Relaxed point defects in CoPd2 (Immm)

Each is one defect in a periodic cell, named by the atoms that it adds and removes. Nearby atoms may have rearranged, and its site needn't be the most stable one. Unless it was free, the lattice is the bulk crystal's, which may come from another functional.

One Co vacancy (Co17Pd36, net moment 47.2 μB), relaxed in r2SCAN:
53
Lattice="-2.6999 3.7542 8.2095 -6.7498 -5.6313 -4.1048 -1.35 -9.3855 4.1048" pbc="T T T"
Pd -6.751 -9.372 -1.334
Pd -6.746 -5.626 -1.301
Co -8.102 -7.5 0.01
Co -5.406 -7.498 0.007
Co -5.384 -3.762 0.009
Co -2.68 -3.746 0.009
Pd -6.752 -13.171 1.304
Pd -6.753 -9.391 1.315
Pd -4.049 -9.389 1.321
Pd -6.755 -5.614 1.345
Pd -4.04 -5.637 1.331
Pd -4.047 -1.875 1.325
Pd -1.345 -1.839 1.32
Pd -8.101 -11.288 2.763
Pd -5.409 -11.275 2.777
Pd -8.102 -7.506 2.78
Pd -5.403 -7.509 2.776
Pd -2.697 -7.539 2.786
Pd -5.395 -3.75 2.789
Pd -8.104 -3.712 2.801
Pd -2.689 -3.745 2.781
Pd -2.696 0.004 2.792
Co -6.762 -9.39 4.096
Co -4.085 -9.392 4.095
Co -1.35 -5.656 4.097
Co -9.45 -5.606 4.113
Co -6.769 -5.626 4.108
Co -4.031 -5.636 4.102
Co -6.715 -1.87 4.115
Co -4.037 -1.872 4.113
Co -1.35 1.877 4.105
Pd -8.104 -11.266 5.417
Pd -2.696 -7.551 5.408
Pd -8.11 -7.517 5.428
Pd -5.404 -7.512 5.421
Pd -5.396 -3.753 5.433
Pd -2.697 -3.757 5.43
Pd -8.102 -3.723 5.424
Pd -5.391 0.012 5.433
Pd -2.699 0.025 5.446
Pd -9.454 -9.424 6.89
Pd -6.753 -9.387 6.885
Pd -6.759 -5.625 6.879
Pd -4.044 -5.649 6.864
Pd -6.751 -1.874 6.889
Pd -4.046 -1.872 6.895
Pd -4.048 1.909 6.905
Co -8.12 -7.517 8.2
Co -5.415 -7.501 8.2
Co -5.394 -3.764 8.202
Co -2.698 -3.763 8.199
Pd -4.054 -5.637 9.51
Pd -4.048 -1.891 9.544

One Pd vacancy (Co18Pd35, net moment 49 μB), relaxed in r2SCAN:
53
Lattice="-2.6999 3.7542 8.2095 -6.7498 -5.6313 -4.1048 -1.35 -9.3855 4.1048" pbc="T T T"
Pd -6.742 -9.395 -1.335
Co -8.096 -11.269 0.025
Co -5.395 -7.505 -0.029
Co -5.395 -3.755 -0.034
Co -2.703 -3.74 0.026
Pd -6.749 -5.623 1.124
Pd -4.054 -9.385 1.335
Pd -6.756 -9.347 1.314
Pd -4.035 -5.631 1.324
Pd -4.027 -1.861 1.325
Pd -6.788 -13.218 1.362
Pd -1.313 -1.811 1.378
Pd -8.102 -11.256 2.75
Pd -5.418 -11.26 2.766
Pd -5.415 -7.459 2.764
Pd -2.704 -7.509 2.809
Pd -8.098 -7.45 2.764
Pd -8.087 -3.796 2.774
Pd -5.401 -3.782 2.76
Pd -2.693 -3.757 2.785
Pd -2.654 0.005 2.805
Co -9.44 -9.384 4.095
Co -6.746 -9.372 4.086
Co -4.048 -9.385 4.103
Co -6.75 -5.611 4.134
Co -4.03 -5.64 4.132
Co -6.761 -1.894 4.097
Co -4.055 -1.88 4.098
Co -1.351 -1.863 4.071
Pd -8.096 -11.278 5.407
Pd -8.094 -7.523 5.423
Pd -5.384 -7.523 5.428
Pd -5.412 -3.736 5.432
Pd -2.709 -3.728 5.437
Pd -5.431 -0.018 5.436
Pd -2.721 0.011 5.426
Pd -2.67 -7.574 5.472
Pd -8.128 -3.699 5.46
Pd -9.437 -9.398 6.902
Pd -6.74 -9.398 6.884
Pd -6.748 -5.639 6.884
Pd -4.049 -5.63 6.885
Pd -6.806 -1.886 6.912
Pd -4.063 -1.862 6.904
Pd -4.061 1.861 6.914
Co -8.119 -7.528 8.232
Co -5.408 -7.507 8.21
Co -2.701 -7.512 8.178
Co -5.406 -3.759 8.209
Co -2.709 0.011 8.24
Pd -4.052 -5.639 9.541
Pd -4.04 -1.898 9.549
Co -4.049 -5.647 12.281
